Relaxed structures from a DFT study of NF2 adsorbed on α-cristobalite SiO2(101) with 4.9 single silanols per nm²

They can include metastable forms and reference structures, such as a clean host or a free molecule. Learned potentials proposed many of the starting structures, and made any amorphous part.

A slab (F2H16NO64Si32, net moment 1 μB), relaxed in r2SCAN+rVV10 with the first 40 atoms held:
115
Lattice="12.8567 0 0 -2.0524 12.6918 0 0 0 25" pbc="T T F"
H 7.08 2.814 5
H 3.353 5.987 5
H -0.375 9.16 5
H 8.755 12.333 5
H 1.73 0.184 5.474
H 10.859 3.357 5.474
H 7.132 6.53 5.474
H 3.405 9.703 5.474
O 5.86 1.102 6.332
O 2.133 4.275 6.332
O 11.262 7.448 6.332
O 7.535 10.621 6.332
Si 6.589 2.542 6.355
Si 2.862 5.715 6.355
Si -0.866 8.888 6.355
Si 8.264 12.061 6.355
Si 2.254 0.294 6.843
O 9.267 0.518 6.773
Si 11.383 3.467 6.843
O 5.539 3.691 6.773
Si 7.656 6.64 6.843
O 1.812 6.864 6.773
Si 3.929 9.813 6.843
O 10.941 10.037 6.773
O 0 2.816 6.898
O 9.129 5.989 6.898
O 5.402 9.162 6.898
O 1.675 12.335 6.898
Si 5.232 0.017 7.345
O 2.383 1.84 7.29
Si 1.505 3.19 7.345
O 11.512 5.013 7.29
Si 10.634 6.363 7.345
O 7.785 8.186 7.29
Si 6.907 9.536 7.345
O 4.058 11.358 7.29
O 7.806 2.577 7.414
O 4.078 5.75 7.414
O 0.351 8.923 7.414
O 9.48 12.096 7.414
Si 9.106 1.718 7.854
O 10.407 2.675 7.864
Si 5.379 4.894 7.851
O 6.68 5.849 7.863
Si 1.651 8.064 7.852
O 2.952 9.021 7.863
Si 10.78 11.238 7.854
O -0.775 12.194 7.863
O 5.232 0.652 8.832
O 1.517 3.837 8.82
O 10.646 7.005 8.824
O 6.938 10.184 8.818
O 1.461 7.481 9.346
O 8.916 1.148 9.355
O 5.196 4.328 9.354
O 10.591 10.663 9.352
O 0.036 2.196 10.24
O 5.431 8.553 10.22
Si 6.238 9.957 10.246
Si 4.562 0.444 10.284
Si 0.825 3.61 10.254
O 9.171 5.367 10.253
Si 9.964 6.78 10.263
O 1.702 11.733 10.286
O 5.232 11.183 10.547
O 3.576 1.678 10.62
O -0.186 4.828 10.573
O 8.953 7.999 10.585
Si 9.373 1.368 10.895
Si 5.652 4.569 10.89
Si 1.919 7.714 10.883
Si 11.047 10.889 10.892
O 10.844 0.769 11.162
O 7.113 3.951 11.175
O 5.779 6.141 11.241
O 3.391 7.113 11.154
O 2.034 9.285 11.227
O -0.346 10.276 11.166
O -1.692 12.459 11.245
O 9.48 2.937 11.26
O 5.731 0.452 11.408
Si 12.394 1.147 11.381
O 1.979 3.639 11.386
Si 8.665 4.322 11.393
O 11.121 6.804 11.395
Si 4.936 7.511 11.367
O 7.383 9.97 11.389
Si 1.202 10.658 11.402
Si -0.411 5.938 11.734
Si 8.712 9.114 11.738
Si 5.002 12.267 11.73
O 8.315 0.583 11.837
Si 3.316 2.81 11.754
O 4.578 3.817 11.835
O 0.86 6.934 11.828
O 9.976 10.118 11.832
O -0.215 1.826 12.842
O 5.178 8.207 12.823
O 8.913 4.995 12.857
O 1.431 11.279 12.885
O -0.76 5.202 13.144
O 4.673 11.488 13.121
H 0.689 1.77 13.182
O 2.946 2.14 13.188
H 9.825 4.963 13.178
H 6.083 8.158 13.16
O 8.357 8.386 13.15
H 5.001 10.586 13.219
H 2.342 11.291 13.206
H -0.356 4.345 13.317
H 8.764 7.532 13.333
H 3.542 1.492 13.574
F 6.2 2.693 14.057
N 6.503 1.47 14.531
F 5.27 0.91 14.752

A slab (F2H16NO64Si32, net moment 1 μB), relaxed in r2SCAN+rVV10 with the first 40 atoms held:
115
Lattice="12.8567 0 0 -2.0524 12.6918 0 0 0 25" pbc="T T F"
H 7.08 2.814 5
H 3.353 5.987 5
H -0.375 9.16 5
H 8.755 12.333 5
H 1.73 0.184 5.474
H 10.859 3.357 5.474
H 7.132 6.53 5.474
H 3.405 9.703 5.474
O 5.86 1.102 6.332
O 2.133 4.275 6.332
O 11.262 7.448 6.332
O 7.535 10.621 6.332
Si 6.589 2.542 6.355
Si 2.862 5.715 6.355
Si -0.866 8.888 6.355
Si 8.264 12.061 6.355
Si 2.254 0.294 6.843
O 9.267 0.518 6.773
Si 11.383 3.467 6.843
O 5.539 3.691 6.773
Si 7.656 6.64 6.843
O 1.812 6.864 6.773
Si 3.929 9.813 6.843
O 10.941 10.037 6.773
O 0 2.816 6.898
O 9.129 5.989 6.898
O 5.402 9.162 6.898
O 1.675 12.335 6.898
Si 5.232 0.017 7.345
O 2.383 1.84 7.29
Si 1.505 3.19 7.345
O 11.512 5.013 7.29
Si 10.634 6.363 7.345
O 7.785 8.186 7.29
Si 6.907 9.536 7.345
O 4.058 11.358 7.29
O 7.806 2.577 7.414
O 4.078 5.75 7.414
O 0.351 8.923 7.414
O 9.48 12.096 7.414
Si 9.106 1.719 7.853
O 10.408 2.675 7.863
Si 5.378 4.891 7.852
O 6.679 5.848 7.863
Si 1.651 8.064 7.853
O 2.952 9.021 7.863
Si 10.781 11.238 7.853
O -0.775 12.195 7.863
O 5.247 0.665 8.819
O 1.522 3.834 8.823
O 10.655 7.009 8.821
O 6.906 10.174 8.829
O 5.191 4.303 9.345
O 8.923 1.148 9.354
O 1.461 7.488 9.351
O 10.595 10.665 9.352
O 0.053 2.191 10.248
O 9.17 5.369 10.233
O 1.729 11.708 10.242
Si 4.564 0.434 10.256
Si 0.843 3.605 10.263
Si 9.969 6.778 10.257
O 5.441 8.551 10.284
Si 6.239 9.96 10.281
O 3.547 1.646 10.579
O -0.17 4.82 10.587
O 8.96 7.996 10.58
O 5.244 11.186 10.621
Si 9.391 1.381 10.888
Si 5.655 4.532 10.881
Si 1.926 7.708 10.888
Si 11.064 10.886 10.888
O 7.126 3.927 11.149
O 10.855 0.766 11.159
O 9.513 2.951 11.242
O 5.773 6.103 11.223
O 3.39 7.09 11.151
O 2.049 9.277 11.245
O -0.323 10.281 11.15
O -1.68 12.454 11.252
O 5.722 0.469 11.383
Si 12.405 1.142 11.385
O 2 3.628 11.394
Si 8.671 4.321 11.373
O 11.122 6.793 11.392
Si 4.936 7.474 11.396
O 7.413 9.977 11.397
Si 1.226 10.658 11.379
Si 3.323 2.762 11.737
Si -0.407 5.936 11.74
Si 8.736 9.11 11.736
O 8.328 0.617 11.841
O 4.596 3.755 11.828
O 0.859 6.937 11.833
O 10.007 10.103 11.832
Si 4.999 12.321 11.755
O 8.907 5.004 12.835
O 1.468 11.333 12.842
O -0.213 1.814 12.851
O 5.156 8.09 12.882
H 0.696 1.777 13.18
O 2.974 2.031 13.15
H 9.813 4.96 13.169
O -0.76 5.208 13.154
H 6.068 8.12 13.197
O 8.398 8.378 13.153
H 2.371 11.273 13.185
O 4.623 11.657 13.19
H 3.383 1.177 13.327
H -0.352 4.354 13.334
H 8.768 7.502 13.304
H 5.249 11.062 13.613
F 8.258 11.338 14.102
N 7.18 10.702 14.603
F 7.642 10.096 15.712

A slab (F2H16NO64Si32, net moment 1 μB), relaxed in r2SCAN+rVV10 with the first 40 atoms held:
115
Lattice="12.8567 0 0 -2.0524 12.6918 0 0 0 25" pbc="T T F"
H 7.08 2.814 5
H 3.353 5.987 5
H -0.375 9.16 5
H 8.755 12.333 5
H 1.73 0.184 5.474
H 10.859 3.357 5.474
H 7.132 6.53 5.474
H 3.405 9.703 5.474
O 5.86 1.102 6.332
O 2.133 4.275 6.332
O 11.262 7.448 6.332
O 7.535 10.621 6.332
Si 6.589 2.542 6.355
Si 2.862 5.715 6.355
Si -0.866 8.888 6.355
Si 8.264 12.061 6.355
Si 2.254 0.294 6.843
O 9.267 0.518 6.773
Si 11.383 3.467 6.843
O 5.539 3.691 6.773
Si 7.656 6.64 6.843
O 1.812 6.864 6.773
Si 3.929 9.813 6.843
O 10.941 10.037 6.773
O 0 2.816 6.898
O 9.129 5.989 6.898
O 5.402 9.162 6.898
O 1.675 12.335 6.898
Si 5.232 0.017 7.345
O 2.383 1.84 7.29
Si 1.505 3.19 7.345
O 11.512 5.013 7.29
Si 10.634 6.363 7.345
O 7.785 8.186 7.29
Si 6.907 9.536 7.345
O 4.058 11.358 7.29
O 7.806 2.577 7.414
O 4.078 5.75 7.414
O 0.351 8.923 7.414
O 9.48 12.096 7.414
Si 9.106 1.718 7.851
O 10.406 2.675 7.864
Si 5.378 4.892 7.854
O 6.679 5.848 7.863
Si 1.651 8.065 7.854
O 2.953 9.021 7.863
Si 10.78 11.238 7.853
O -0.775 12.194 7.863
O 5.247 0.66 8.823
O 1.522 3.835 8.822
O 10.647 7.006 8.824
O 6.919 10.179 8.824
O 8.921 1.13 9.344
O 5.191 4.318 9.353
O 1.461 7.493 9.354
O 10.592 10.67 9.355
O 0.036 2.199 10.24
O 1.718 11.714 10.248
Si 4.563 0.434 10.262
Si 0.834 3.609 10.258
O 9.153 5.385 10.252
Si 9.962 6.788 10.264
O 5.44 8.545 10.25
Si 6.236 9.956 10.263
O 3.554 1.653 10.583
O -0.174 4.828 10.577
O 8.964 8.015 10.586
O 5.229 11.176 10.588
Si 9.377 1.374 10.879
Si 5.645 4.545 10.893
Si 1.917 7.717 10.893
Si 11.05 10.899 10.893
O 10.844 0.771 11.167
O 9.492 2.948 11.207
O 7.113 3.938 11.168
O 5.761 6.115 11.249
O 3.387 7.113 11.162
O -0.339 10.291 11.162
O 2.032 9.286 11.254
O -1.688 12.469 11.251
O 5.72 0.458 11.395
Si 12.393 1.155 11.383
O 1.989 3.626 11.392
Si 8.662 4.32 11.38
O 11.12 6.8 11.395
Si 4.935 7.494 11.386
O 7.392 9.979 11.396
Si 1.21 10.668 11.386
Si 3.315 2.766 11.739
Si -0.412 5.936 11.739
Si 8.722 9.125 11.743
Si 4.995 12.293 11.741
O 8.314 0.604 11.827
O 4.581 3.768 11.834
O 0.855 6.937 11.835
O 9.986 10.129 11.838
O -0.219 1.838 12.843
O 1.452 11.345 12.849
O 8.918 4.964 12.854
O 5.176 8.165 12.85
O -0.762 5.195 13.146
H 0.687 1.788 13.179
O 2.963 2.035 13.151
H 9.831 4.923 13.172
H 6.082 8.12 13.185
O 8.371 8.398 13.157
H 2.358 11.3 13.184
O 4.651 11.572 13.159
H 3.372 1.182 13.332
H -0.38 4.325 13.306
H 5.067 10.724 13.349
H 8.807 7.565 13.36
N 9.722 1.929 14.22
F 10.073 0.659 14.533
F 8.417 1.991 14.578

A slab (F2H16NO64Si32, net moment 1 μB), relaxed in r2SCAN+rVV10 with the first 40 atoms held:
115
Lattice="12.8567 0 0 -2.0524 12.6918 0 0 0 25" pbc="T T F"
H 7.08 2.814 5
H 3.353 5.987 5
H -0.375 9.16 5
H 8.755 12.333 5
H 1.73 0.184 5.474
H 10.859 3.357 5.474
H 7.132 6.53 5.474
H 3.405 9.703 5.474
O 5.86 1.102 6.332
O 2.133 4.275 6.332
O 11.262 7.448 6.332
O 7.535 10.621 6.332
Si 6.589 2.542 6.355
Si 2.862 5.715 6.355
Si -0.866 8.888 6.355
Si 8.264 12.061 6.355
Si 2.254 0.294 6.843
O 9.267 0.518 6.773
Si 11.383 3.467 6.843
O 5.539 3.691 6.773
Si 7.656 6.64 6.843
O 1.812 6.864 6.773
Si 3.929 9.813 6.843
O 10.941 10.037 6.773
O 0 2.816 6.898
O 9.129 5.989 6.898
O 5.402 9.162 6.898
O 1.675 12.335 6.898
Si 5.232 0.017 7.345
O 2.383 1.84 7.29
Si 1.505 3.19 7.345
O 11.512 5.013 7.29
Si 10.634 6.363 7.345
O 7.785 8.186 7.29
Si 6.907 9.536 7.345
O 4.058 11.358 7.29
O 7.806 2.577 7.414
O 4.078 5.75 7.414
O 0.351 8.923 7.414
O 9.48 12.096 7.414
Si 9.105 1.718 7.854
O 10.407 2.675 7.863
Si 5.378 4.892 7.853
O 6.679 5.848 7.863
Si 1.652 8.066 7.852
O 2.953 9.021 7.863
Si 10.78 11.237 7.852
O -0.775 12.194 7.863
O 5.259 0.664 8.819
O 1.506 3.825 8.831
O 10.647 7.01 8.82
O 6.92 10.177 8.824
O 10.591 10.653 9.346
O 8.917 1.141 9.351
O 5.19 4.318 9.352
O 1.469 7.499 9.354
Si 4.563 0.435 10.25
O 9.171 5.365 10.24
O 1.71 11.718 10.223
O 0.034 2.207 10.284
Si 0.837 3.613 10.282
Si 9.958 6.781 10.256
O 5.449 8.537 10.254
Si 6.239 9.951 10.264
O 3.554 1.655 10.559
O -0.155 4.843 10.618
O 8.945 7.996 10.577
O 5.228 11.168 10.586
Si 9.376 1.365 10.89
Si 5.652 4.537 10.891
Si 1.929 7.734 10.89
Si 11.052 10.883 10.883
O 10.841 0.751 11.16
O 9.496 2.936 11.243
O 7.123 3.936 11.155
O 3.391 7.117 11.17
O 2.053 9.305 11.245
O -0.333 10.279 11.15
O -1.688 12.453 11.229
O 5.76 6.105 11.257
O 5.712 0.449 11.39
Si 12.388 1.134 11.4
O 2.006 3.626 11.406
Si 8.672 4.315 11.379
O 11.114 6.81 11.385
Si 4.942 7.489 11.391
O 7.397 9.975 11.395
Si 1.212 10.676 11.368
Si 3.328 2.749 11.735
Si 8.721 9.11 11.736
Si 4.988 12.285 11.738
O 8.306 0.595 11.831
O 4.596 3.75 11.832
Si -0.409 5.975 11.752
O 0.858 6.975 11.835
O 9.993 10.103 11.828
O 8.915 4.99 12.842
O 1.45 11.371 12.825
O -0.244 1.758 12.882
O 5.186 8.159 12.857
O 2.999 1.983 13.133
O 8.371 8.378 13.149
H 3.33 1.083 13.239
H 0.665 1.767 13.207
H 9.818 4.934 13.183
O -0.779 5.303 13.185
H 6.097 8.125 13.181
H 2.355 11.324 13.163
O 4.634 11.558 13.152
H 8.784 7.527 13.33
H 5.044 10.707 13.337
H -0.184 4.654 13.569
F 2.521 6.053 14.215
N 2.795 4.742 14.355
F 1.583 4.207 14.714

A slab (F2H16NO64Si32, net moment 1 μB), relaxed in r2SCAN+rVV10 with the first 40 atoms held:
115
Lattice="12.8567 0 0 -2.0524 12.6918 0 0 0 25" pbc="T T F"
H 7.08 2.814 5
H 3.353 5.987 5
H -0.375 9.16 5
H 8.755 12.333 5
H 1.73 0.184 5.474
H 10.859 3.357 5.474
H 7.132 6.53 5.474
H 3.405 9.703 5.474
O 5.86 1.102 6.332
O 2.133 4.275 6.332
O 11.262 7.448 6.332
O 7.535 10.621 6.332
Si 6.589 2.542 6.355
Si 2.862 5.715 6.355
Si -0.866 8.888 6.355
Si 8.264 12.061 6.355
Si 2.254 0.294 6.843
O 9.267 0.518 6.773
Si 11.383 3.467 6.843
O 5.539 3.691 6.773
Si 7.656 6.64 6.843
O 1.812 6.864 6.773
Si 3.929 9.813 6.843
O 10.941 10.037 6.773
O 0 2.816 6.898
O 9.129 5.989 6.898
O 5.402 9.162 6.898
O 1.675 12.335 6.898
Si 5.232 0.017 7.345
O 2.383 1.84 7.29
Si 1.505 3.19 7.345
O 11.512 5.013 7.29
Si 10.634 6.363 7.345
O 7.785 8.186 7.29
Si 6.907 9.536 7.345
O 4.058 11.358 7.29
O 7.806 2.577 7.414
O 4.078 5.75 7.414
O 0.351 8.923 7.414
O 9.48 12.096 7.414
Si 1.646 8.064 7.849
Si 9.106 1.721 7.856
O 10.409 2.675 7.862
Si 5.377 4.892 7.851
O 6.678 5.849 7.865
O 2.954 9.013 7.866
Si 10.782 11.238 7.853
O -0.774 12.195 7.863
O 5.252 0.658 8.822
O 1.535 3.837 8.82
O 10.675 7.016 8.816
O 6.907 10.141 8.846
O 5.184 4.318 9.349
O 1.405 7.481 9.335
O 8.926 1.17 9.364
O 10.607 10.668 9.356
O 0.102 2.148 10.223
O 9.203 5.335 10.187
Si 9.998 6.745 10.246
O 1.791 11.654 10.247
Si 4.598 0.397 10.27
Si 0.87 3.573 10.261
O 5.443 8.54 10.337
Si 6.271 9.937 10.316
O 3.561 1.59 10.608
O -0.163 4.765 10.6
O 8.974 7.946 10.585
O 5.3 11.172 10.666
Si 9.41 1.385 10.898
Si 5.662 4.509 10.884
Si 1.904 7.659 10.863
Si -1.759 10.874 10.889
O 3.369 7 11.023
O 10.88 0.769 11.131
O 7.145 3.923 11.112
O -0.288 10.266 11.131
O 9.534 2.954 11.282
Si 8.685 4.322 11.349
O 5.765 6.077 11.277
O 2.069 9.215 11.256
O -1.66 12.435 11.279
O 5.761 0.444 11.385
Si 12.429 1.129 11.376
O 2.032 3.599 11.385
O 11.144 6.752 11.383
Si 4.883 7.419 11.351
O 7.455 9.903 11.42
Si 1.267 10.613 11.383
Si 3.343 2.722 11.748
Si 8.796 9.069 11.735
O 4.625 3.707 11.828
Si -0.399 5.883 11.751
O 0.871 6.882 11.834
O 10.047 10.077 11.829
Si 5.039 12.312 11.8
O 8.361 0.623 11.856
O -0.2 1.836 12.827
O 8.885 5.084 12.783
F 4.995 8.002 12.813
O 1.503 11.277 12.848
H 8.63 7.298 13.105
H 0.695 1.771 13.188
O 2.979 2.026 13.172
H 9.768 5.01 13.174
O -0.759 5.162 13.163
O 8.637 8.267 13.165
H 2.398 11.219 13.21
O 4.675 11.668 13.234
H -0.404 4.28 13.321
H 3.427 1.207 13.406
H 5.39 11.25 13.745
F 6.912 10.653 14.365
H 8.134 8.731 14.575
N 6.692 9.615 15.444
O 7.798 8.967 15.508

A slab (F2H16NO64Si32, net moment 1 μB), relaxed in r2SCAN+rVV10 with the first 40 atoms held:
115
Lattice="12.8567 0 0 -2.0524 12.6918 0 0 0 25" pbc="T T F"
H 7.08 2.814 5
H 3.353 5.987 5
H -0.375 9.16 5
H 8.755 12.333 5
H 1.73 0.184 5.474
H 10.859 3.357 5.474
H 7.132 6.53 5.474
H 3.405 9.703 5.474
O 5.86 1.102 6.332
O 2.133 4.275 6.332
O 11.262 7.448 6.332
O 7.535 10.621 6.332
Si 6.589 2.542 6.355
Si 2.862 5.715 6.355
Si -0.866 8.888 6.355
Si 8.264 12.061 6.355
Si 2.254 0.294 6.843
O 9.267 0.518 6.773
Si 11.383 3.467 6.843
O 5.539 3.691 6.773
Si 7.656 6.64 6.843
O 1.812 6.864 6.773
Si 3.929 9.813 6.843
O 10.941 10.037 6.773
O 0 2.816 6.898
O 9.129 5.989 6.898
O 5.402 9.162 6.898
O 1.675 12.335 6.898
Si 5.232 0.017 7.345
O 2.383 1.84 7.29
Si 1.505 3.19 7.345
O 11.512 5.013 7.29
Si 10.634 6.363 7.345
O 7.785 8.186 7.29
Si 6.907 9.536 7.345
O 4.058 11.358 7.29
O 7.806 2.577 7.414
O 4.078 5.75 7.414
O 0.351 8.923 7.414
O 9.48 12.096 7.414
Si 9.105 1.718 7.854
O 10.407 2.675 7.864
Si 5.378 4.892 7.853
O 6.68 5.848 7.863
Si 1.651 8.065 7.85
O 2.952 9.022 7.863
Si 10.78 11.238 7.853
O -0.775 12.194 7.863
O 5.246 0.659 8.824
O 1.516 3.832 8.825
O 10.65 7.007 8.823
O 6.923 10.181 8.822
O 1.468 7.477 9.344
O 8.917 1.145 9.353
O 5.19 4.322 9.354
O 10.593 10.661 9.351
O 9.175 5.367 10.247
O 5.441 8.545 10.243
Si 4.562 0.442 10.264
O 0.039 2.2 10.257
Si 0.836 3.611 10.267
Si 9.967 6.78 10.262
Si 6.238 9.955 10.26
O 1.7 11.732 10.253
O 3.564 1.67 10.586
O -0.169 4.833 10.593
O 8.956 7.998 10.584
O 5.23 11.174 10.581
Si 9.375 1.369 10.892
Si 5.652 4.551 10.891
Si 1.927 7.721 10.878
Si 11.05 10.888 10.89
O 10.844 0.763 11.16
O 7.119 3.942 11.158
O 5.772 6.121 11.247
O 3.393 7.115 11.165
O 2.044 9.295 11.206
O -0.339 10.28 11.162
O -1.689 12.458 11.242
O 9.492 2.939 11.251
O 5.72 0.454 11.396
Si 12.393 1.143 11.388
O 1.995 3.635 11.397
Si 8.668 4.319 11.384
O 11.123 6.805 11.395
Si 4.942 7.497 11.384
O 7.394 9.973 11.392
Si 1.21 10.665 11.379
Si 3.323 2.78 11.744
Si -0.404 5.952 11.743
Si 8.72 9.112 11.739
Si 4.993 12.284 11.74
O 8.312 0.593 11.835
O 4.589 3.781 11.838
O 0.862 6.956 11.827
O 9.987 10.113 11.833
O 8.908 4.994 12.848
O 5.186 8.174 12.846
O -0.224 1.804 12.857
O 1.461 11.307 12.854
H 0.683 1.761 13.189
O 2.973 2.052 13.158
H 9.813 4.946 13.185
O -0.747 5.24 13.166
H 6.094 8.129 13.178
O 8.367 8.383 13.152
H 2.371 11.264 13.178
O 4.643 11.547 13.15
H 8.778 7.532 13.336
H 5.035 10.683 13.318
H 3.413 1.221 13.362
H -0.301 4.414 13.38
N 2.247 8.253 14.238
F 2.584 6.967 14.491
F 0.946 8.315 14.609

A slab (F2H16NO64Si32, net moment 1 μB), relaxed in r2SCAN+rVV10 with the first 40 atoms held:
115
Lattice="12.8567 0 0 -2.0524 12.6918 0 0 0 25" pbc="T T F"
H 7.08 2.814 5
H 3.353 5.987 5
H -0.375 9.16 5
H 8.755 12.333 5
H 1.73 0.184 5.474
H 10.859 3.357 5.474
H 7.132 6.53 5.474
H 3.405 9.703 5.474
O 5.86 1.102 6.332
O 2.133 4.275 6.332
O 11.262 7.448 6.332
O 7.535 10.621 6.332
Si 6.589 2.542 6.355
Si 2.862 5.715 6.355
Si -0.866 8.888 6.355
Si 8.264 12.061 6.355
Si 2.254 0.294 6.843
O 9.267 0.518 6.773
Si 11.383 3.467 6.843
O 5.539 3.691 6.773
Si 7.656 6.64 6.843
O 1.812 6.864 6.773
Si 3.929 9.813 6.843
O 10.941 10.037 6.773
O 0 2.816 6.898
O 9.129 5.989 6.898
O 5.402 9.162 6.898
O 1.675 12.335 6.898
Si 5.232 0.017 7.345
O 2.383 1.84 7.29
Si 1.505 3.19 7.345
O 11.512 5.013 7.29
Si 10.634 6.363 7.345
O 7.785 8.186 7.29
Si 6.907 9.536 7.345
O 4.058 11.358 7.29
O 7.806 2.577 7.414
O 4.078 5.75 7.414
O 0.351 8.923 7.414
O 9.48 12.096 7.414
Si 1.646 8.064 7.848
Si 9.106 1.719 7.855
O 10.408 2.675 7.862
Si 5.377 4.891 7.852
O 6.678 5.85 7.865
O 2.955 9.012 7.867
Si 10.783 11.239 7.851
O -0.774 12.195 7.863
O 5.259 0.659 8.822
O 1.538 3.838 8.819
O 10.652 7.014 8.821
O 6.91 10.15 8.839
O 1.401 7.484 9.334
O 8.928 1.155 9.359
O 5.191 4.314 9.35
O 10.612 10.663 9.351
O 0.105 2.15 10.218
O 9.213 5.33 10.22
Si 4.615 0.396 10.274
Si 0.876 3.572 10.26
Si 10.002 6.743 10.267
O 5.49 8.531 10.35
Si 6.284 9.946 10.31
O 1.822 11.647 10.252
O 3.569 1.58 10.614
O -0.154 4.765 10.603
O 8.978 7.938 10.642
O 5.286 11.159 10.658
Si 9.422 1.364 10.891
Si 5.674 4.497 10.886
Si 1.92 7.654 10.855
Si -1.735 10.873 10.877
O 3.39 6.995 10.984
O 10.895 0.749 11.118
O 7.154 3.905 11.113
O -0.265 10.261 11.111
O 9.543 2.931 11.271
O 5.778 6.064 11.281
Si 4.899 7.406 11.341
O 2.091 9.207 11.258
O -1.633 12.436 11.261
O 5.781 0.453 11.389
Si 12.442 1.121 11.366
O 2.04 3.592 11.383
Si 8.695 4.299 11.367
O 11.167 6.759 11.385
O 7.483 9.966 11.398
Si 1.288 10.605 11.382
Si 8.803 9.102 11.748
Si 3.349 2.716 11.75
O 4.633 3.697 11.829
Si -0.381 5.884 11.753
O 0.898 6.872 11.834
O 10.077 10.082 11.826
Si 5.047 12.299 11.796
O 8.382 0.592 11.853
O -0.193 1.818 12.822
O 8.89 5.017 12.818
F 4.978 7.985 12.809
O 1.509 11.266 12.849
H 0.703 1.759 13.181
O 2.979 2.023 13.175
H 9.779 4.968 13.195
O -0.741 5.168 13.168
O 8.531 8.443 13.223
H 2.401 11.209 13.219
O 4.674 11.645 13.224
H -0.373 4.294 13.336
H 8.596 7.484 13.31
H 3.427 1.205 13.413
H 5.305 11.076 13.691
H 7.289 9.271 14.091
O 6.593 9.864 14.479
N 6.072 9.152 15.499
F 4.984 9.924 15.863
